Relaxed structures from a DFT study of atomic H adsorbed on Mo(110) precovered with 11.6 C per nm²

They can include metastable forms and reference structures, such as a clean host or a free molecule. Learned potentials proposed many of the starting structures, and made any amorphous part.

A slab (C13HMo64), relaxed in rev-vdW-DF2 with the first 32 atoms held:
78
Lattice="10.9074 0 0 -3.6358 10.2836 0 0 0 22.5" pbc="T T F"
Mo 0 0 6
Mo 2.727 0 6
Mo 5.454 0 6
Mo 8.181 0 6
Mo -0.909 2.571 6
Mo 1.818 2.571 6
Mo 4.545 2.571 6
Mo 7.272 2.571 6
Mo -1.818 5.142 6
Mo 0.909 5.142 6
Mo 3.636 5.142 6
Mo 6.363 5.142 6
Mo -2.727 7.713 6
Mo 0 7.713 6
Mo 2.727 7.713 6
Mo 5.454 7.713 6
Mo 0.909 1.285 8.226
Mo 3.636 1.285 8.226
Mo 6.363 1.285 8.226
Mo 9.089 1.285 8.226
Mo 0 3.856 8.226
Mo 2.727 3.856 8.226
Mo 5.454 3.856 8.226
Mo 8.181 3.856 8.226
Mo -0.909 6.427 8.226
Mo 1.818 6.427 8.226
Mo 4.545 6.427 8.226
Mo 7.272 6.427 8.226
Mo -1.818 8.998 8.226
Mo 0.909 8.998 8.226
Mo 3.636 8.998 8.226
Mo 6.363 8.998 8.226
Mo 5.334 0.072 10.316
Mo 0.031 0.062 10.428
Mo 9.961 2.539 10.39
Mo 6.401 5.171 10.4
Mo -2.696 7.728 10.424
Mo -0.929 10.208 10.418
Mo 1.782 2.551 10.47
Mo 4.503 2.575 10.489
Mo 7.266 2.563 10.531
Mo -1.791 5.134 10.528
Mo 0.973 5.143 10.489
Mo 3.702 5.166 10.546
Mo 0.016 7.675 10.459
Mo 2.765 7.746 10.464
Mo 5.527 7.678 10.549
Mo 4.507 10.242 10.549
C 2.835 9.453 11.79
C 1.355 2.119 12.497
C 7.4 2.814 12.597
Mo 2.74 3.779 12.646
C 9.009 4.95 12.63
Mo 0.942 8.89 12.567
Mo 6.635 9.285 12.569
Mo 3.11 1.009 12.694
Mo 6.052 1.143 12.729
Mo -0.212 3.57 12.69
Mo 5.695 4.032 12.699
C 4.072 5.399 12.651
Mo -0.465 6.42 12.708
Mo 7.412 6.377 12.709
Mo -1.788 8.813 12.826
Mo 8.812 1.307 12.919
C 4.44 2.475 12.941
Mo 2.418 6.579 12.882
C 5.65 7.581 12.917
C 1.087 5.103 12.95
Mo 3.994 8.97 13.338
Mo 0.499 1.014 13.862
H -0.358 7.9 13.853
C 7.371 0.433 14.112
Mo 8.211 3.877 14.052
Mo 4.935 6.319 14.172
C -1.448 10.243 14.163
C 9.873 2.482 14.267
C 6.609 5.123 14.364
C 3.245 7.45 14.473

A slab (C13HMo64), relaxed in rev-vdW-DF2 with the first 32 atoms held:
78
Lattice="10.9074 0 0 -3.6358 10.2836 0 0 0 22.5" pbc="T T F"
Mo 0 0 6
Mo 2.727 0 6
Mo 5.454 0 6
Mo 8.181 0 6
Mo -0.909 2.571 6
Mo 1.818 2.571 6
Mo 4.545 2.571 6
Mo 7.272 2.571 6
Mo -1.818 5.142 6
Mo 0.909 5.142 6
Mo 3.636 5.142 6
Mo 6.363 5.142 6
Mo -2.727 7.713 6
Mo 0 7.713 6
Mo 2.727 7.713 6
Mo 5.454 7.713 6
Mo 0.909 1.285 8.226
Mo 3.636 1.285 8.226
Mo 6.363 1.285 8.226
Mo 9.089 1.285 8.226
Mo 0 3.856 8.226
Mo 2.727 3.856 8.226
Mo 5.454 3.856 8.226
Mo 8.181 3.856 8.226
Mo -0.909 6.427 8.226
Mo 1.818 6.427 8.226
Mo 4.545 6.427 8.226
Mo 7.272 6.427 8.226
Mo -1.818 8.998 8.226
Mo 0.909 8.998 8.226
Mo 3.636 8.998 8.226
Mo 6.363 8.998 8.226
Mo 5.336 0.081 10.311
Mo 0.018 0.045 10.414
Mo 9.971 2.534 10.392
Mo 6.405 5.166 10.393
Mo -2.699 7.723 10.401
Mo 0.01 7.684 10.449
Mo -0.932 10.216 10.411
Mo 1.776 2.54 10.482
Mo 4.508 2.587 10.487
Mo 7.281 2.564 10.532
Mo -1.781 5.128 10.523
Mo 0.981 5.149 10.508
Mo 2.753 7.747 10.511
Mo 4.507 10.243 10.539
Mo 3.703 5.178 10.557
Mo 5.528 7.681 10.57
C 2.81 9.463 11.797
C 1.388 2.116 12.543
C 7.434 2.816 12.6
Mo 2.773 3.782 12.646
C 9.047 4.958 12.631
Mo 0.894 8.921 12.594
Mo 6.678 9.323 12.609
Mo 3.143 1.022 12.682
Mo 6.079 1.144 12.723
Mo -0.179 3.551 12.695
Mo 5.726 4.043 12.702
C 4.098 5.407 12.674
Mo -0.432 6.427 12.702
Mo 7.453 6.388 12.688
C 5.663 7.58 12.812
Mo -1.8 8.802 12.763
Mo 8.853 1.302 12.919
C 4.475 2.487 12.944
C 1.113 5.086 12.917
Mo 2.437 6.579 12.966
Mo 4.016 8.963 13.306
H 0.738 7.488 13.807
Mo 0.56 1.011 13.93
C 7.398 0.437 14.09
Mo 8.248 3.878 14.051
C -1.328 10.159 14.111
Mo 5.008 6.346 14.155
C 9.913 2.46 14.281
C 6.67 5.147 14.362
C 3.365 7.46 14.521

A slab (C13HMo64), relaxed in rev-vdW-DF2 with the first 32 atoms held:
78
Lattice="10.9074 0 0 -3.6358 10.2836 0 0 0 22.5" pbc="T T F"
Mo 0 0 6
Mo 2.727 0 6
Mo 5.454 0 6
Mo 8.181 0 6
Mo -0.909 2.571 6
Mo 1.818 2.571 6
Mo 4.545 2.571 6
Mo 7.272 2.571 6
Mo -1.818 5.142 6
Mo 0.909 5.142 6
Mo 3.636 5.142 6
Mo 6.363 5.142 6
Mo -2.727 7.713 6
Mo 0 7.713 6
Mo 2.727 7.713 6
Mo 5.454 7.713 6
Mo 0.909 1.285 8.226
Mo 3.636 1.285 8.226
Mo 6.363 1.285 8.226
Mo 9.089 1.285 8.226
Mo 0 3.856 8.226
Mo 2.727 3.856 8.226
Mo 5.454 3.856 8.226
Mo 8.181 3.856 8.226
Mo -0.909 6.427 8.226
Mo 1.818 6.427 8.226
Mo 4.545 6.427 8.226
Mo 7.272 6.427 8.226
Mo -1.818 8.998 8.226
Mo 0.909 8.998 8.226
Mo 3.636 8.998 8.226
Mo 6.363 8.998 8.226
Mo 5.334 0.073 10.304
Mo 10.903 0.007 10.447
Mo 9.975 2.529 10.391
Mo 6.399 5.165 10.392
Mo -2.697 7.721 10.405
Mo 0.027 7.691 10.422
Mo -0.929 10.237 10.433
Mo 1.745 2.522 10.521
Mo 4.478 2.574 10.514
Mo 7.265 2.575 10.514
Mo -1.782 5.127 10.513
Mo 0.973 5.133 10.493
Mo 3.702 5.176 10.544
Mo 2.769 7.751 10.478
Mo 4.524 10.254 10.53
Mo 5.529 7.69 10.581
C 2.857 9.511 11.748
C 7.421 2.845 12.574
Mo 2.744 3.802 12.648
C 9.027 4.968 12.635
Mo -0.473 6.463 12.609
Mo 3.107 1.048 12.738
Mo 6.109 1.175 12.719
C 1.395 2.138 12.711
Mo -0.17 3.574 12.71
Mo 5.697 4.069 12.696
C 4.077 5.411 12.688
Mo 7.427 6.391 12.674
Mo -1.76 8.791 12.705
Mo 0.981 8.919 12.658
Mo 6.699 9.356 12.743
C 5.642 7.593 12.763
Mo 8.887 1.349 12.857
C 4.454 2.493 12.881
C 1.082 5.135 12.937
Mo 2.426 6.593 12.891
Mo 4.022 9.002 13.265
C -0.436 9.695 13.876
Mo 8.215 3.898 14.041
C 7.406 0.467 14.067
Mo 0.365 1.125 14.076
Mo 4.979 6.395 14.141
H -3.042 9.367 14.214
C 9.87 2.545 14.335
C 6.634 5.173 14.345
C 3.269 7.529 14.438
